Relaxed structures: P-3m1 SnSe2(0001) on Pa-3 MgSe2(110)

10 cells of SnSe2(0001) on 2 of MgSe2(110), with [1-100] along [001]; the film is strained by −3.0% and −5.0% in the plane and +4.0% along its normal. The learned potential PET-MAD placed the film on the substrate, for up to three pairs of terminations. DFT then relaxed up to 6 Å on each side of the interface, with the rest of the substrate held and the rest of the film rigid, and the same atoms of each slab alone.

The interface (32 Mg, 144 Se and 40 Sn atoms), relaxed in r2SCAN+rVV10:
216
Lattice="6.4411 0 0 0 18.2182 0 0 0 56" pbc="T T F"
Se 5.458 2.262 6.535
Se 5.458 11.371 6.535
Se 5.722 5.902 7.473
Se 0.795 7.771 7.538
Se 5.722 15.011 7.473
Se 0.795 16.88 7.538
Mg 3.246 2.304 7.88
Mg 3.246 11.413 7.88
Mg 3.304 6.923 7.956
Mg 3.304 16.032 7.956
Se 0.571 2.331 8.36
Se 0.571 11.44 8.36
Se 3.967 0.098 8.946
Se 3.967 9.207 8.946
Mg 6.397 4.597 9.744
Mg 6.397 13.706 9.744
Mg 0.112 9.101 9.789
Mg 0.112 18.209 9.789
Se 2.466 5.49 9.913
Se 2.466 14.599 9.913
Se 3.917 3.616 9.986
Se 3.917 12.725 9.986
Se 2.553 -0.001 10.886
Se 2.553 9.108 10.886
Se 5.768 6.844 11.151
Se 5.768 15.953 11.151
Se 5.755 1.307 12.144
Mg 3.22 2.277 12.144
Se 0.686 3.248 12.144
Mg 3.22 6.832 12.144
Se 5.755 10.416 12.144
Mg 3.22 11.386 12.144
Se 0.686 12.357 12.144
Mg 3.22 15.941 12.144
Se 0.686 6.832 13.114
Se 0.686 15.941 13.114
Se 3.907 4.554 13.451
Se 3.907 13.664 13.451
Mg 0 0 14.421
Se 2.534 0.97 14.421
Mg 0 4.554 14.421
Se 3.907 8.139 14.421
Mg 0 9.109 14.421
Se 2.534 10.079 14.421
Mg 0 13.664 14.421
Se 3.907 17.248 14.421
Se 2.534 4.554 15.391
Se 2.534 13.664 15.391
Se 5.755 2.277 15.728
Se 5.755 11.386 15.728
Mg 3.22 2.277 16.698
Se 5.755 5.862 16.698
Mg 3.22 6.832 16.698
Se 0.686 7.802 16.698
Mg 3.22 11.386 16.698
Se 5.755 14.97 16.698
Mg 3.22 15.941 16.698
Se 0.686 16.911 16.698
Se 0.686 2.277 17.669
Se 0.686 11.386 17.669
Se 3.907 0 18.005
Se 3.907 9.109 18.005
Mg 6.423 4.561 18.939
Mg 0 13.673 18.912
Mg 0.012 0.001 18.958
Se 3.886 3.556 19.023
Se 2.543 5.514 19.006
Mg 0.018 9.12 18.959
Se 3.914 12.681 18.99
Se 2.568 14.64 19.02
Se 2.554 9.104 19.958
Se 2.545 18.203 19.963
Se 5.802 6.853 20.195
Se 5.775 15.943 20.269
Se 0.743 12.343 21.084
Se 5.685 1.317 21.238
Se 0.647 3.23 21.211
Mg 3.363 6.834 21.278
Se 5.781 10.437 21.262
Mg 3.241 11.343 21.348
Mg 3.317 15.95 21.341
Mg 3.147 2.233 21.377
Se 0.752 6.735 22.149
Se 0.728 15.882 22.202
Se 3.813 4.504 22.727
Se 3.86 13.614 22.693
Mg 0.23 9.034 23.243
Mg 0.013 13.607 23.217
Mg 6.386 4.598 23.307
Mg 0.01 18.122 23.27
Se 4.15 8.187 23.455
Se 3.916 17.258 23.633
Se 2.447 0.932 23.655
Se 2.647 10.044 23.657
Se 2.231 4.969 24.496
Se 2.245 13.369 24.495
Se 3.968 7.564 26.916
Se 0.716 9.388 26.883
Se 3.987 11.223 26.858
Se 0.703 13.06 26.896
Se 4.016 14.921 26.876
Se 0.77 16.732 26.893
Se 4.008 0.348 26.957
Se 0.782 2.143 26.976
Se 4.051 3.92 26.991
Se 0.726 5.747 26.972
Sn 2.886 9.409 28.489
Sn 6.076 11.221 28.53
Sn 2.911 13.066 28.459
Sn 6.102 14.909 28.537
Sn 2.917 16.715 28.521
Sn 6.134 0.317 28.577
Sn 2.929 2.121 28.611
Sn 2.909 5.771 28.563
Sn 6.088 7.601 28.573
Sn 6.117 3.927 28.653
Se 1.812 11.248 30.087
Se 5.009 13.065 30.137
Se 1.827 14.872 30.106
Se 1.831 0.277 30.189
Se 1.844 3.957 30.21
Se 5.021 5.793 30.224
Se 1.805 7.615 30.154
Se 5.002 9.427 30.169
Se 5.04 16.705 30.182
Se 5.052 2.095 30.266
Se 3.951 0.312 33.352
Se 0.731 2.134 33.352
Se 3.951 3.956 33.352
Se 0.731 5.777 33.352
Se 3.951 7.599 33.352
Se 0.731 9.421 33.352
Se 3.951 11.243 33.352
Se 0.731 13.065 33.352
Se 3.951 14.887 33.352
Se 0.731 16.708 33.352
Sn 6.095 0.314 34.98
Sn 2.874 2.136 34.98
Sn 6.095 3.958 34.98
Sn 2.874 5.78 34.98
Sn 6.095 7.601 34.98
Sn 2.874 9.423 34.98
Sn 6.095 11.245 34.98
Sn 2.874 13.067 34.98
Sn 6.095 14.889 34.98
Sn 2.874 16.71 34.98
Se 1.797 0.311 36.606
Se 5.018 2.133 36.606
Se 1.797 3.955 36.606
Se 5.018 5.777 36.606
Se 1.797 7.598 36.606
Se 5.018 9.42 36.606
Se 1.797 11.242 36.606
Se 5.018 13.064 36.606
Se 1.797 14.886 36.606
Se 5.018 16.708 36.606
Se 3.951 0.312 39.819
Se 0.731 2.134 39.819
Se 3.951 3.956 39.819
Se 0.731 5.777 39.819
Se 3.951 7.599 39.819
Se 0.731 9.421 39.819
Se 3.951 11.243 39.819
Se 0.731 13.065 39.819
Se 3.951 14.887 39.819
Se 0.731 16.708 39.819
Sn 6.095 0.314 41.447
Sn 2.874 2.136 41.447
Sn 6.095 3.958 41.447
Sn 2.874 5.78 41.447
Sn 6.095 7.601 41.447
Sn 2.874 9.423 41.447
Sn 6.095 11.245 41.447
Sn 2.874 13.067 41.447
Sn 6.095 14.889 41.447
Sn 2.874 16.71 41.447
Se 1.797 0.311 43.073
Se 5.018 2.133 43.073
Se 1.797 3.955 43.073
Se 5.018 5.777 43.073
Se 1.797 7.598 43.073
Se 5.018 9.42 43.073
Se 1.797 11.242 43.073
Se 5.018 13.064 43.073
Se 1.797 14.886 43.073
Se 5.018 16.708 43.073
Se 3.933 0.314 46.251
Se 0.713 2.136 46.251
Se 3.933 3.958 46.251
Se 0.713 5.779 46.251
Se 3.933 7.601 46.251
Se 0.713 9.423 46.251
Se 3.933 11.245 46.251
Se 0.713 13.067 46.251
Se 3.933 14.888 46.251
Se 0.713 16.71 46.251
Sn 6.073 0.317 47.876
Sn 2.853 2.139 47.876
Sn 6.073 3.961 47.876
Sn 2.853 5.782 47.876
Sn 6.073 7.604 47.876
Sn 2.853 9.426 47.876
Sn 6.073 11.248 47.876
Sn 2.853 13.07 47.876
Sn 6.073 14.891 47.876
Sn 2.853 16.713 47.876
Se 1.776 0.316 49.495
Se 4.997 2.138 49.495
Se 1.776 3.96 49.495
Se 4.997 5.782 49.495
Se 1.776 7.604 49.495
Se 4.997 9.425 49.495
Se 1.776 11.247 49.495
Se 4.997 13.069 49.495
Se 1.776 14.891 49.495
Se 4.997 16.713 49.495

The strained slab of P-3m1 SnSe2(0001) alone (80 Se and 40 Sn atoms), relaxed in r2SCAN+rVV10:
120
Lattice="6.4411 0 0 0 18.2182 0 0 0 35.84" pbc="T T F"
Se 3.967 0.324 6.636
Se 0.747 2.146 6.636
Se 3.967 3.968 6.636
Se 0.747 5.79 6.636
Se 3.967 7.612 6.636
Se 0.747 9.433 6.636
Se 3.967 11.255 6.636
Se 0.747 13.077 6.636
Se 3.967 14.899 6.636
Se 0.747 16.721 6.636
Sn 6.111 0.325 8.254
Sn 2.891 2.147 8.254
Sn 6.111 3.969 8.254
Sn 2.891 5.79 8.254
Sn 6.111 7.612 8.254
Sn 2.891 9.434 8.254
Sn 6.111 11.256 8.254
Sn 2.891 13.078 8.254
Sn 6.111 14.899 8.254
Sn 2.891 16.721 8.254
Se 1.811 0.323 9.881
Se 5.032 2.144 9.881
Se 1.811 3.966 9.881
Se 5.032 5.788 9.881
Se 1.811 7.61 9.881
Se 5.032 9.432 9.881
Se 1.811 11.254 9.881
Se 5.032 13.075 9.881
Se 1.811 14.897 9.881
Se 5.032 16.719 9.881
Se 3.947 0.319 13.061
Se 0.727 2.141 13.061
Se 3.947 3.962 13.061
Se 0.727 5.784 13.061
Se 3.947 7.606 13.061
Se 0.727 9.428 13.061
Se 3.947 11.25 13.061
Se 0.727 13.072 13.061
Se 3.947 14.893 13.061
Se 0.727 16.715 13.061
Sn 6.091 0.321 14.689
Sn 2.87 2.143 14.689
Sn 6.091 3.964 14.689
Sn 2.87 5.786 14.689
Sn 6.091 7.608 14.689
Sn 2.87 9.43 14.689
Sn 6.091 11.252 14.689
Sn 2.87 13.073 14.689
Sn 6.091 14.895 14.689
Sn 2.87 16.717 14.689
Se 1.793 0.318 16.315
Se 5.014 2.14 16.315
Se 1.793 3.962 16.315
Se 5.014 5.783 16.315
Se 1.793 7.605 16.315
Se 5.014 9.427 16.315
Se 1.793 11.249 16.315
Se 5.014 13.071 16.315
Se 1.793 14.893 16.315
Se 5.014 16.714 16.315
Se 3.947 0.319 19.529
Se 0.727 2.141 19.529
Se 3.947 3.962 19.529
Se 0.727 5.784 19.529
Se 3.947 7.606 19.529
Se 0.727 9.428 19.529
Se 3.947 11.25 19.529
Se 0.727 13.072 19.529
Se 3.947 14.893 19.529
Se 0.727 16.715 19.529
Sn 6.091 0.321 21.156
Sn 2.87 2.143 21.156
Sn 6.091 3.964 21.156
Sn 2.87 5.786 21.156
Sn 6.091 7.608 21.156
Sn 2.87 9.43 21.156
Sn 6.091 11.252 21.156
Sn 2.87 13.073 21.156
Sn 6.091 14.895 21.156
Sn 2.87 16.717 21.156
Se 1.793 0.318 22.782
Se 5.014 2.14 22.782
Se 1.793 3.962 22.782
Se 5.014 5.783 22.782
Se 1.793 7.605 22.782
Se 5.014 9.427 22.782
Se 1.793 11.249 22.782
Se 5.014 13.071 22.782
Se 1.793 14.893 22.782
Se 5.014 16.714 22.782
Se 3.929 0.321 25.96
Se 0.709 2.142 25.96
Se 3.929 3.964 25.96
Se 0.709 5.786 25.96
Se 3.929 7.608 25.96
Se 0.709 9.43 25.96
Se 3.929 11.252 25.96
Se 0.709 13.073 25.96
Se 3.929 14.895 25.96
Se 0.709 16.717 25.96
Sn 6.069 0.324 27.585
Sn 2.849 2.145 27.585
Sn 6.069 3.967 27.585
Sn 2.849 5.789 27.585
Sn 6.069 7.611 27.585
Sn 2.849 9.433 27.585
Sn 6.069 11.255 27.585
Sn 2.849 13.076 27.585
Sn 6.069 14.898 27.585
Sn 2.849 16.72 27.585
Se 1.772 0.323 29.204
Se 4.992 2.145 29.204
Se 1.772 3.967 29.204
Se 4.992 5.789 29.204
Se 1.772 7.61 29.204
Se 4.992 9.432 29.204
Se 1.772 11.254 29.204
Se 4.992 13.076 29.204
Se 1.772 14.898 29.204
Se 4.992 16.72 29.204
